Relaxed structures: Ti5Ge3 on GaAs(001)

The contact is strained to fit the semiconductor's face, in one or more orientations, and the learned potential PET-MAD chose the terminations. DFT then relaxed each cell, with the semiconductor's middle held.

A periodic cell with two interfaces (As46Ga40Ge24Ti49), relaxed in r2SCAN:
159
Lattice="4.0097 8.0194 0 -8.0194 4.0097 0 2.5846 3.0215 38.0646" pbc="T T T"
As -4.01 2.005 0
As 0 2.005 0
As -4.01 6.015 0
As 0 6.015 0
As -4.01 10.024 0
Ga -2.005 2.005 1.418
Ga -6.015 6.015 1.418
Ga -2.005 6.015 1.418
Ga 2.005 6.015 1.418
Ga -2.005 10.024 1.418
As -6.015 4.01 2.835
As -2.005 4.01 2.835
As 2.005 4.01 2.835
As -2.005 8.019 2.835
As 2.005 8.019 2.835
Ga -4.01 4.01 4.253
Ga 0 4.01 4.253
Ga -4.01 8.019 4.253
Ga 0 8.019 4.253
Ga 4.01 8.019 4.253
As -0.046 2.027 5.656
As -4.016 6.024 5.66
As 0.013 6.005 5.691
As -3.957 10 5.659
As 0.038 10.019 5.672
Ga -6.064 6.114 7.026
Ga 2.077 5.913 7.071
Ga -2.026 6.001 7.106
Ga -1.944 9.962 7.091
Ga -2.008 2.051 7.152
As -5.927 4.069 8.318
As 2.063 7.94 8.407
As 2.103 3.966 8.634
As -1.93 4.053 8.635
As -2.015 8.004 8.62
Ga -4.02 4.825 9.736
Ga 0.108 7.217 9.678
Ga 4.145 7.951 9.749
Ga 0.152 4.362 10.145
Ga -4.006 7.291 10.26
As -0.729 1.829 11.024
Ti -2.882 9.638 11.253
As -0.417 8.728 11.648
As -1.208 11.46 11.575
As 2.821 6.658 11.892
As -1.887 5.249 12.038
Ti 0.394 6.212 12.273
As -6.134 6.242 12.582
Ti 1.806 8.954 12.834
Ti -0.279 3.366 12.929
Ti -2.259 7.566 12.946
Ti -5.09 8.327 12.945
Ti -3.325 12.183 12.891
Ti -4.103 5.03 13.169
Ti -0.801 10.241 13.82
Ge -3.227 9.72 14.103
Ge -2.526 3.153 14.232
Ge 0.01 7.708 14.47
Ge 0.997 4.818 14.649
Ti -1.509 5.593 14.625
Ti 2.51 6.951 14.551
Ge -3.746 6.843 14.998
Ge 3.518 9.296 14.957
Ti -6.192 6.259 15.324
Ti -0.816 3.623 16.134
Ti -3.83 4.257 16.128
Ti -1.82 8.355 16.124
Ti -4.822 8.975 16.077
Ti -2.787 11.315 16.058
Ti 1.109 9.29 16.175
Ti 0.509 6.317 16.843
Ge -1.916 5.771 17.236
Ge 2.793 7.32 17.205
Ge 1.37 3.774 17.565
Ti 3.836 9.668 17.634
Ge -5.695 4.898 17.738
Ti -4.157 7.022 17.656
Ge -3.123 9.376 18.101
Ge 1.594 10.922 18.127
Ti -0.851 10.409 18.49
Ti -0.48 4.428 19.216
Ti -3.505 5.054 19.216
Ti 2.449 5.399 19.213
Ti -1.463 7.381 19.188
Ti 1.465 8.341 19.181
Ti -3.526 11.734 19.202
Ti -6.189 6.392 19.977
Ge -3.894 7.419 20.312
Ge 3.382 9.855 20.29
Ge -1.33 11.887 20.693
Ge -0.392 9.038 20.82
Ti -2.894 9.789 20.778
Ti 1.165 11.142 20.792
Ge -1.779 5.472 21.186
Ge 2.866 7.015 21.168
Ti 0.466 6.476 21.619
Ti -0.189 3.494 22.207
Ti 2.782 4.48 22.221
Ti -4.162 5.452 22.314
Ti -2.148 7.84 22.303
Ti 4.793 8.442 22.259
Ti 1.726 9.129 22.281
Ti -0.895 10.538 23.155
Ge -3.332 9.869 23.53
Ge 1.467 11.467 23.535
Ti 2.467 7.119 23.84
Ge -0.044 7.929 23.83
Ti -1.534 5.803 23.882
Ge 0.961 5 23.959
Ti 1.821 2.429 24.063
Ge 3.481 9.589 24.086
Ge -3.793 7.193 24.167
Ti -3.009 11.823 25.274
Ti 0.089 12.822 25.343
Ti 1.23 9.443 25.412
Ti -0.61 3.71 25.586
Ti -1.939 8.387 25.568
Ti 2.773 4.659 25.793
As -0.933 10.651 25.968
Ti 0.459 6.628 26.197
As 2.83 7.29 26.381
As -1.87 5.826 26.505
As -5.935 5.992 26.609
As 2.582 10.232 27.367
Ga 1.293 4.72 28.036
Ga -3.8 8.895 27.972
Ga 0.414 8.993 28.003
Ga -3.776 5.119 28.122
Ga 4.53 9.125 28.406
As 0.612 6.903 29.36
As -3.405 10.935 29.475
As 0.463 11.05 29.503
As -3.466 7.046 29.605
As 0.666 3.106 29.786
Ga -1.377 6.982 30.877
Ga 2.596 7.051 30.878
Ga -1.48 11.018 31.004
Ga 2.515 11.089 30.972
Ga -5.366 7.044 31.141
As -1.434 5.049 32.395
As 2.594 5.097 32.416
As -1.414 8.985 32.363
As 2.572 9.041 32.35
As -1.426 13.011 32.437
Ga 0.58 5.026 33.812
Ga -3.43 9.036 33.812
Ga 0.58 9.036 33.812
Ga 4.59 9.036 33.812
Ga 0.58 13.046 33.812
As -3.43 7.031 35.229
As 0.58 7.031 35.229
As -3.43 11.041 35.229
As 0.58 11.041 35.229
As 4.59 11.041 35.229
Ga -5.435 7.031 36.647
Ga -1.425 7.031 36.647
Ga 2.585 7.031 36.647
Ga -1.425 11.041 36.647
Ga 2.585 11.041 36.647

A periodic cell with two interfaces (As36Ga32Ge18Ti38), relaxed in r2SCAN:
124
Lattice="-8.0194 0 0 -4.0097 -8.0194 0 0.1346 -2.9931 37.6882" pbc="T T T"
As -8.019 -6.015 0
As -4.01 -6.015 0
As -8.019 -2.005 0
As -4.01 -2.005 0
Ga -10.024 -6.015 1.418
Ga -6.015 -6.015 1.418
Ga -6.015 -2.005 1.418
Ga -2.005 -2.005 1.418
As -10.024 -8.019 2.835
As -6.015 -8.019 2.835
As -6.015 -4.01 2.835
As -2.005 -4.01 2.835
Ga -8.019 -8.019 4.253
Ga -4.01 -8.019 4.253
Ga -8.019 -4.01 4.253
Ga -4.01 -4.01 4.253
As -8.011 -6.016 5.659
As -4.022 -6.018 5.695
As -8.031 -2.008 5.665
As -4.011 -2.011 5.667
Ga -6.04 -6.055 7.13
Ga -10.003 -5.962 7.082
Ga -6.024 -2.092 7.077
Ga -2.008 -2.047 7.101
As -6.195 -8.078 8.541
As -10.065 -8.006 8.453
As -6.013 -4.059 8.545
As -1.913 -4.028 8.591
Ga -4.146 -8.586 9.725
Ga -3.982 -3.427 9.814
Ga -7.926 -3.449 10.009
Ga -4.126 -0.876 10.059
Ti -10.174 -7.027 10.884
As -7.879 -6.052 11.309
Ti -5.452 -7.106 12.014
As -3.749 -5.109 12.008
Ti -7.762 -1.698 11.989
As -2.271 -1.506 11.977
As -5.406 -2.396 12.497
Ti -8.376 -8.222 12.805
Ti -6.637 -4.422 12.848
Ge -10.997 -7.699 13.436
Ti -9.465 -5.487 13.355
Ti -3.283 -3.129 13.772
Ge -8.561 -3.152 14.012
Ti -5.402 -8.647 14.247
Ge -6.98 -6.583 14.35
Ti -4.471 -5.837 14.785
Ti -6.375 -1.974 14.915
Ti -9.418 -7.116 15.515
Ge -3.826 -1.228 15.465
Ge -2.366 -4.675 15.83
Ti -7.586 -4.716 15.921
Ge -3.835 -8.137 16.318
Ti -1.422 -2.227 16.287
Ti -6.354 -7.419 16.91
Ti -4.501 -3.557 16.892
Ti -9.449 -8.716 17.549
Ge -7.02 -2.815 17.498
Ge -8.498 -6.294 17.928
Ti -3.252 -6.249 17.883
Ti -1.442 -3.853 18.264
Ge -3.026 -1.729 18.352
Ti -4.516 -9.017 18.941
Ti -6.373 -5.126 18.919
Ge -3.865 -4.394 19.514
Ti -5.442 -2.272 19.587
Ge -10.406 -7.851 19.926
Ti -7.617 -7.878 19.965
Ti -9.454 -5.416 20.296
Ge -7.873 -3.304 20.36
Ti -4.545 -6.725 20.93
Ti -2.376 -2.57 20.96
Ge -7.031 -5.985 21.535
Ti -5.466 -3.881 21.608
Ti -11.305 -9.435 21.95
Ge -8.537 -9.468 21.989
Ti -9.46 -7.008 22.328
Ge -3.071 -4.92 22.375
Ti -8.517 -4.157 22.918
Ti -6.431 -8.275 22.999
Ge -3.908 -7.533 23.487
Ti -5.452 -5.462 23.697
Ge -6.366 -3.004 23.952
Ti -3.666 -3.039 24.025
Ti -9.453 -8.586 24.376
Ge -7.863 -6.401 24.421
Ti -4.393 -9.688 24.893
Ti -2.49 -5.948 25.059
As -1.488 -3.727 25.242
As -7.078 -9.082 25.528
Ti -5.431 -7.096 25.974
As -4.475 -4.665 26.065
Ti -5.365 -2.3 26.414
As -3.003 -8.179 26.454
Ga -7.061 -4.764 26.707
Ti -8.55 -7.221 26.948
Ga -1.638 -4.928 27.519
Ga -6.77 -9.073 28.076
Ga -9.601 -8.964 28.647
As -5.942 -6.883 28.877
As -5.961 -3.248 29.105
As -1.965 -3.089 29.121
As -9.824 -6.749 29.443
Ga -4.018 -7.044 30.527
Ga -7.928 -2.968 30.543
Ga -3.962 -3.106 30.592
Ga -7.738 -6.937 30.672
As -7.861 -9.041 31.985
As -3.899 -9.011 31.993
As -3.907 -5.067 32.026
As -7.866 -4.934 32.046
Ga -9.89 -9.008 33.435
Ga -5.88 -9.008 33.435
Ga -5.88 -4.998 33.435
Ga -1.87 -4.998 33.435
As -9.89 -7.003 34.853
As -5.88 -7.003 34.853
As -5.88 -2.993 34.853
As -1.87 -2.993 34.853
Ga -7.885 -7.003 36.271
Ga -3.875 -7.003 36.271
Ga -7.885 -2.993 36.271
Ga -3.875 -2.993 36.271
